Relaxed crystal structures

Hg2Nb2O7 (Fd-3m), relaxed in r2SCAN:
{"group": "Fd-3m", "origin": 2, "cell": {"a": 10.483}, "sites": [["Hg", "16c", 0, 0, 0], ["Nb", "16d", 0.5, 0.5, 0.5], ["O", "8a", 0.125, 0.125, 0.125], ["O", "48f", 0.4351, 0.125, 0.125]]}

Tb2Sn2O7 (Fd-3m), relaxed in r2SCAN:
{"group": "Fd-3m", "origin": 2, "cell": {"a": 10.417}, "sites": [["Tb", "16c", 0, 0, 0], ["Sn", "16d", 0.5, 0.5, 0.5], ["O", "8a", 0.125, 0.125, 0.125], ["O", "48f", 0.4128, 0.125, 0.125]]}
